Relaxed crystal structures

Al2SnAs2 (R-3m), relaxed in r2SCAN+rVV10:
{"group": "R-3m", "cell": {"a": 3.969, "c": 25.794}, "sites": [["Al", "6c", 0, 0, 0.45], ["Sn", "3a", 0, 0, 0], ["As", "6c", 0, 0, 0.2573]]}

Al2SnAs2 (I41md), relaxed in r2SCAN+rVV10:
{"group": "I4_1md", "cell": {"a": 4.193, "c": 28.769}, "sites": [["Sn", "4a", 0, 0, 0], ["Al", "4a", 0, 0, 0.1966], ["As", "4a", 0, 0, 0.399], ["Al", "4a", 0, 0, 0.6026], ["As", "4a", 0, 0, 0.8067]]}

Al2SnAs2 (R3m), relaxed in r2SCAN+rVV10:
{"group": "R3m", "cell": {"a": 4.116, "c": 51.028}, "sites": [["Sn", "3a", 0, 0, 0], ["Al", "3a", 0, 0, 0.0523], ["As", "3a", 0, 0, 0.4008], ["Al", "3a", 0, 0, 0.449], ["As", "3a", 0, 0, 0.7974], ["Al", "3a", 0, 0, 0.8455], ["As", "3a", 0, 0, 0.194], ["Al", "3a", 0, 0, 0.2421], ["As", "3a", 0, 0, 0.5902], ["Sn", "3a", 0, 0, 0.6418]]}

Al2SnAs2 (Amm2), relaxed in r2SCAN+rVV10:
{"group": "Amm2", "cell": {"a": 4.03, "b": 3.991, "c": 60.122}, "sites": [["Al", "2a", 0, 0, 0], ["As", "2b", 0.5, 0, 0.0235], ["Al", "2b", 0.5, 0, 0.5473], ["As", "2a", 0, 0, 0.5706], ["Al", "2a", 0, 0, 0.0943], ["As", "2b", 0.5, 0, 0.1176], ["Al", "2b", 0.5, 0, 0.6413], ["As", "2a", 0, 0, 0.6647], ["Al", "2a", 0, 0, 0.1884], ["As", "2b", 0.5, 0, 0.2117], ["Al", "2b", 0.5, 0, 0.7354], ["As", "2a", 0, 0, 0.7588], ["Al", "2a", 0, 0, 0.2825], ["As", "2b", 0.5, 0, 0.3058], ["Al", "2b", 0.5, 0, 0.8296], ["As", "2a", 0, 0, 0.853], ["Sn", "2a", 0, 0, 0.385], ["Sn", "2b", 0.5, 0, 0.9049], ["Sn", "2b", 0.5, 0, 0.9528], ["Sn", "2a", 0, 0, 0.4684]]}

Al2SnAs2 (Amm2), relaxed in r2SCAN+rVV10:
{"group": "Amm2", "cell": {"a": 4.021, "b": 4.012, "c": 240.324}, "sites": [["Al", "2a", 0, 0, 0], ["As", "2b", 0.5, 0, 0.0059], ["Al", "2b", 0.5, 0, 0.5118], ["As", "2a", 0, 0, 0.5177], ["Al", "2a", 0, 0, 0.0236], ["As", "2b", 0.5, 0, 0.0294], ["Al", "2b", 0.5, 0, 0.5353], ["As", "2a", 0, 0, 0.5412], ["Al", "2a", 0, 0, 0.0471], ["As", "2b", 0.5, 0, 0.0529], ["Al", "2b", 0.5, 0, 0.5588], ["As", "2a", 0, 0, 0.5647], ["Al", "2a", 0, 0, 0.0706], ["As", "2b", 0.5, 0, 0.0764], ["Al", "2b", 0.5, 0, 0.5823], ["As", "2a", 0, 0, 0.5882], ["Al", "2a", 0, 0, 0.0941], ["As", "2b", 0.5, 0, 0.0999], ["Al", "2b", 0.5, 0, 0.6058], ["As", "2a", 0, 0, 0.6117], ["Al", "2a", 0, 0, 0.1176], ["As", "2b", 0.5, 0, 0.1235], ["Al", "2b", 0.5, 0, 0.6293], ["As", "2a", 0, 0, 0.6352], ["Al", "2a", 0, 0, 0.1411], ["As", "2b", 0.5, 0, 0.147], ["Al", "2b", 0.5, 0, 0.6529], ["As", "2a", 0, 0, 0.6587], ["Al", "2a", 0, 0, 0.1646], ["As", "2b", 0.5, 0, 0.1705], ["Al", "2b", 0.5, 0, 0.6764], ["As", "2a", 0, 0, 0.6822], ["Al", "2a", 0, 0, 0.1881], ["As", "2b", 0.5, 0, 0.194], ["Al", "2b", 0.5, 0, 0.6999], ["As", "2a", 0, 0, 0.7057], ["Al", "2a", 0, 0, 0.2116], ["As", "2b", 0.5, 0, 0.2175], ["Al", "2b", 0.5, 0, 0.7234], ["As", "2a", 0, 0, 0.7292], ["Al", "2a", 0, 0, 0.2351], ["As", "2b", 0.5, 0, 0.241], ["Al", "2b", 0.5, 0, 0.7469], ["As", "2a", 0, 0, 0.7528], ["Al", "2a", 0, 0, 0.2586], ["As", "2b", 0.5, 0, 0.2645], ["Al", "2b", 0.5, 0, 0.7704], ["As", "2a", 0, 0, 0.7763], ["Al", "2a", 0, 0, 0.2821], ["As", "2b", 0.5, 0, 0.288], ["Al", "2b", 0.5, 0, 0.7939], ["As", "2a", 0, 0, 0.7998], ["Al", "2a", 0, 0, 0.3057], ["As", "2b", 0.5, 0, 0.3115], ["Al", "2b", 0.5, 0, 0.8174], ["As", "2a", 0, 0, 0.8233], ["Al", "2a", 0, 0, 0.3292], ["As", "2b", 0.5, 0, 0.335], ["Al", "2b", 0.5, 0, 0.8409], ["As", "2a", 0, 0, 0.8468], ["Al", "2a", 0, 0, 0.3527], ["As", "2b", 0.5, 0, 0.3585], ["Al", "2b", 0.5, 0, 0.8644], ["As", "2a", 0, 0, 0.8703], ["Sn", "2a", 0, 0, 0.3783], ["Sn", "2b", 0.5, 0, 0.8835], ["Sn", "2b", 0.5, 0, 0.8954], ["Sn", "2a", 0, 0, 0.3988], ["Sn", "2a", 0, 0, 0.4107], ["Sn", "2b", 0.5, 0, 0.9143], ["Sn", "2b", 0.5, 0, 0.9261], ["Sn", "2a", 0, 0, 0.4297], ["Sn", "2a", 0, 0, 0.4416], ["Sn", "2b", 0.5, 0, 0.9452], ["Sn", "2b", 0.5, 0, 0.957], ["Sn", "2a", 0, 0, 0.4606], ["Sn", "2a", 0, 0, 0.4725], ["Sn", "2b", 0.5, 0, 0.976], ["Sn", "2b", 0.5, 0, 0.9879], ["Sn", "2a", 0, 0, 0.4921]]}

Al2SnAs2 (R3m), relaxed in r2SCAN+rVV10:
{"group": "R3m", "cell": {"a": 4.038, "c": 103.12}, "sites": [["Sn", "3a", 0, 0, 0], ["Al", "3a", 0, 0, 0.0262], ["As", "3a", 0, 0, 0.3674], ["Al", "3a", 0, 0, 0.3912], ["As", "3a", 0, 0, 0.7324], ["Al", "3a", 0, 0, 0.7562], ["As", "3a", 0, 0, 0.0973], ["Al", "3a", 0, 0, 0.1211], ["As", "3a", 0, 0, 0.4622], ["Al", "3a", 0, 0, 0.486], ["As", "3a", 0, 0, 0.8271], ["Al", "3a", 0, 0, 0.8509], ["As", "3a", 0, 0, 0.1921], ["Al", "3a", 0, 0, 0.2158], ["As", "3a", 0, 0, 0.557], ["Al", "3a", 0, 0, 0.5808], ["As", "3a", 0, 0, 0.9218], ["Sn", "3a", 0, 0, 0.9477], ["Sn", "3a", 0, 0, 0.2974], ["Sn", "3a", 0, 0, 0.6502]]}

Al2SnAs2 (P3m1), relaxed in r2SCAN+rVV10:
{"group": "P3m1", "cell": {"a": 4.028, "c": 135.919}, "sites": [["Sn", "1a", 0, 0, 0], ["Al", "1a", 0, 0, 0.0199], ["As", "1b", "1/3", "2/3", 0.0259], ["Al", "1b", "1/3", "2/3", 0.044], ["As", "1c", "2/3", "1/3", 0.0499], ["Al", "1c", "2/3", "1/3", 0.068], ["As", "1a", 0, 0, 0.0739], ["Al", "1a", 0, 0, 0.092], ["As", "1b", "1/3", "2/3", 0.0979], ["Al", "1b", "1/3", "2/3", 0.116], ["As", "1c", "2/3", "1/3", 0.1219], ["Al", "1c", "2/3", "1/3", 0.1399], ["As", "1a", 0, 0, 0.1459], ["Al", "1a", 0, 0, 0.1639], ["As", "1b", "1/3", "2/3", 0.1699], ["Al", "1b", "1/3", "2/3", 0.1879], ["As", "1c", "2/3", "1/3", 0.1939], ["Al", "1c", "2/3", "1/3", 0.2119], ["As", "1a", 0, 0, 0.2179], ["Al", "1a", 0, 0, 0.2359], ["As", "1b", "1/3", "2/3", 0.2419], ["Al", "1b", "1/3", "2/3", 0.2599], ["As", "1c", "2/3", "1/3", 0.2659], ["Al", "1c", "2/3", "1/3", 0.2839], ["As", "1a", 0, 0, 0.2898], ["Al", "1a", 0, 0, 0.3079], ["As", "1b", "1/3", "2/3", 0.3138], ["Al", "1b", "1/3", "2/3", 0.3319], ["As", "1c", "2/3", "1/3", 0.3378], ["Al", "1c", "2/3", "1/3", 0.3559], ["As", "1a", 0, 0, 0.3618], ["Al", "1a", 0, 0, 0.3799], ["As", "1c", "2/3", "1/3", 0.3859], ["Al", "1c", "2/3", "1/3", 0.404], ["As", "1a", 0, 0, 0.41], ["Al", "1a", 0, 0, 0.4281], ["As", "1b", "1/3", "2/3", 0.434], ["Al", "1b", "1/3", "2/3", 0.4521], ["As", "1c", "2/3", "1/3", 0.458], ["Al", "1c", "2/3", "1/3", 0.476], ["As", "1a", 0, 0, 0.482], ["Al", "1a", 0, 0, 0.5], ["As", "1b", "1/3", "2/3", 0.506], ["Al", "1b", "1/3", "2/3", 0.524], ["As", "1c", "2/3", "1/3", 0.53], ["Al", "1c", "2/3", "1/3", 0.548], ["As", "1a", 0, 0, 0.554], ["Al", "1a", 0, 0, 0.572], ["As", "1b", "1/3", "2/3", 0.578], ["Al", "1b", "1/3", "2/3", 0.596], ["As", "1c", "2/3", "1/3", 0.602], ["Al", "1c", "2/3", "1/3", 0.62], ["As", "1a", 0, 0, 0.626], ["Al", "1a", 0, 0, 0.644], ["As", "1b", "1/3", "2/3", 0.65], ["Al", "1b", "1/3", "2/3", 0.668], ["As", "1c", "2/3", "1/3", 0.6739], ["Al", "1c", "2/3", "1/3", 0.692], ["As", "1a", 0, 0, 0.6979], ["Al", "1a", 0, 0, 0.716], ["As", "1b", "1/3", "2/3", 0.7219], ["Al", "1b", "1/3", "2/3", 0.74], ["As", "1c", "2/3", "1/3", 0.7459], ["Al", "1c", "2/3", "1/3", 0.764], ["As", "1a", 0, 0, 0.7699], ["Sn", "1a", 0, 0, 0.7896], ["Sn", "1b", "1/3", "2/3", 0.8022], ["Sn", "1c", "2/3", "1/3", 0.8165], ["Sn", "1a", 0, 0, 0.8306], ["Sn", "1b", "1/3", "2/3", 0.8448], ["Sn", "1c", "2/3", "1/3", 0.8591], ["Sn", "1a", 0, 0, 0.8732], ["Sn", "1b", "1/3", "2/3", 0.8875], ["Sn", "1c", "2/3", "1/3", 0.9019], ["Sn", "1a", 0, 0, 0.9159], ["Sn", "1b", "1/3", "2/3", 0.9301], ["Sn", "1c", "2/3", "1/3", 0.9444], ["Sn", "1a", 0, 0, 0.9586], ["Sn", "1b", "1/3", "2/3", 0.9727], ["Sn", "1c", "2/3", "1/3", 0.9874]]}

Al2SnAs2 (P3), relaxed in r2SCAN+rVV10:
{"group": "P3", "cell": {"a": 7.989, "c": 27.637}, "sites": [["Al", "1a", 0, 0, 0.014], ["Al", "3d", 0.5228, -0.0002, 0.0114], ["As", "1b", "1/3", "2/3", 0.0417], ["As", "3d", 0.8126, 0.6641, 0.0431], ["Al", "1b", "1/3", "2/3", 0.1306], ["Al", "3d", 0.825, 0.6647, 0.1314], ["As", "1c", "2/3", "1/3", 0.1621], ["As", "3d", 0.1727, 0.3334, 0.161], ["Al", "1c", "2/3", "1/3", 0.25], ["Al", "3d", 0.1687, 0.3333, 0.2495], ["As", "1a", 0, 0, 0.2799], ["As", "3d", 0.4985, 0, 0.2798], ["Al", "1a", 0, 0, 0.3685], ["Al", "3d", 0.5007, 0.0009, 0.368], ["As", "1b", "1/3", "2/3", 0.397], ["As", "3d", 0.8324, 0.6664, 0.3987], ["Al", "1b", "1/3", "2/3", 0.4847], ["Al", "3d", 0.8296, 0.6657, 0.4873], ["As", "1c", "2/3", "1/3", 0.5185], ["As", "3d", 0.1729, 0.3369, 0.5162], ["Al", "1c", "2/3", "1/3", 0.6073], ["Al", "3d", 0.1751, 0.3417, 0.6046], ["As", "1a", 0, 0, 0.6264], ["As", "3d", 0.4913, 0.0009, 0.6386], ["Sn", "3d", 0.365, 0.0013, 0.7299], ["Sn", "1a", 0, 0, 0.7209], ["Sn", "1b", "1/3", "2/3", 0.7727], ["Sn", "1c", "2/3", "1/3", 0.7744], ["Sn", "1a", 0, 0, 0.9169], ["Sn", "1b", "1/3", "2/3", 0.8737], ["Sn", "1c", "2/3", "1/3", 0.8764], ["Sn", "3d", 0.6384, -0.0035, 0.9168]]}

Al23Sn12BAs23N (P3), no spin, relaxed in r2SCAN+rVV10:
{"group": "P3", "cell": {"a": 7.886, "c": 27.262}, "sites": [["B", "1a", 0, 0, 0.0265], ["Al", "3d", 0.5213, -0.0117, -0.0003], ["As", "1b", "1/3", "2/3", 0.0357], ["As", "3d", 0.8298, 0.6958, 0.0315], ["Al", "1b", "1/3", "2/3", 0.1249], ["Al", "3d", 0.8286, 0.6719, 0.1227], ["As", "1c", "2/3", "1/3", 0.1509], ["As", "3d", 0.1727, 0.333, 0.155], ["Al", "1c", "2/3", "1/3", 0.2426], ["Al", "3d", 0.1682, 0.3331, 0.2447], ["As", "1a", 0, 0, 0.2753], ["As", "3d", 0.4993, 0.001, 0.2748], ["Al", "1a", 0, 0, 0.3651], ["Al", "3d", 0.5005, -0.0009, 0.3652], ["As", "1b", "1/3", "2/3", 0.3975], ["As", "3d", 0.8317, 0.6665, 0.3954], ["Al", "1b", "1/3", "2/3", 0.4888], ["Al", "3d", 0.8272, 0.6671, 0.4852], ["As", "1c", "2/3", "1/3", 0.5162], ["As", "3d", 0.1732, 0.3303, 0.5172], ["Al", "1c", "2/3", "1/3", 0.6069], ["Al", "3d", 0.1369, 0.2715, 0.6065], ["N", "1a", 0, 0, 0.6182], ["As", "3d", 0.4797, -0.0053, 0.6339], ["Sn", "3d", 0.3592, 0.0064, 0.725], ["Sn", "1a", 0, 0, 0.7528], ["Sn", "1b", "1/3", "2/3", 0.7622], ["Sn", "1c", "2/3", "1/3", 0.7686], ["Sn", "1a", 0, 0, 0.8716], ["Sn", "1b", "1/3", "2/3", 0.8622], ["Sn", "1c", "2/3", "1/3", 0.8691], ["Sn", "3d", 0.6454, -0.008, 0.9058]]}

Al2SnAs2 (Pmn21), relaxed in r2SCAN+rVV10:
{"group": "Pmn2_1", "cell": {"a": 4.119, "b": 20.819, "c": 5.794}, "sites": [["Al", "2a", 0, 0.0476, 0], ["As", "2a", 0, 0.9528, 0.7445], ["Al", "2a", 0, 0.858, 0.0007], ["As", "2a", 0, 0.1427, 0.7446], ["Al", "2a", 0, 0.2368, 0.0049], ["As", "2a", 0, 0.7636, 0.7437], ["Al", "2a", 0, 0.67, 0.0032], ["As", "2a", 0, 0.3286, 0.7372], ["Sn", "2a", 0, 0.4408, 0.9498], ["Sn", "2a", 0, 0.5633, 0.7573]]}

Al2SnAs2 (P21/c), relaxed in r2SCAN+rVV10:
{"group": "P2_1/c", "cell": {"a": 68.5, "b": 4.049, "c": 6.965, "beta": 91.65}, "sites": [["Al", "4e", 0.0503, 0, 0.1805], ["Al", "4e", 0.0981, 0, 0.861], ["Al", "4e", 0.1458, 0, 0.2088], ["Al", "4e", 0.1934, 0, 0.5567], ["Al", "4e", 0.241, 0.5001, 0.4046], ["Al", "4e", 0.2886, 0.0003, 0.2525], ["Al", "4e", 0.3362, 0.5017, 0.1004], ["Al", "4e", 0.3838, 0.5049, 0.45], ["Sn", "4e", 0.0111, 0.5, 0.6705], ["Sn", "4e", 0.4339, 0.6443, 0.7617], ["Sn", "4e", 0.4586, 0.1471, 0.9556], ["Sn", "4e", 0.4868, 0.6318, 0.1548], ["As", "4e", 0.0621, 0, 0.8498], ["As", "4e", 0.1099, 0, 0.1984], ["As", "4e", 0.1575, 0, 0.5463], ["As", "4e", 0.2051, 0.5, 0.3942], ["As", "4e", 0.2527, 0.0001, 0.2421], ["As", "4e", 0.3003, 0.5004, 0.0899], ["As", "4e", 0.3479, 0.0022, 0.9377], ["As", "4e", 0.3955, 0.0028, 0.2871]]}
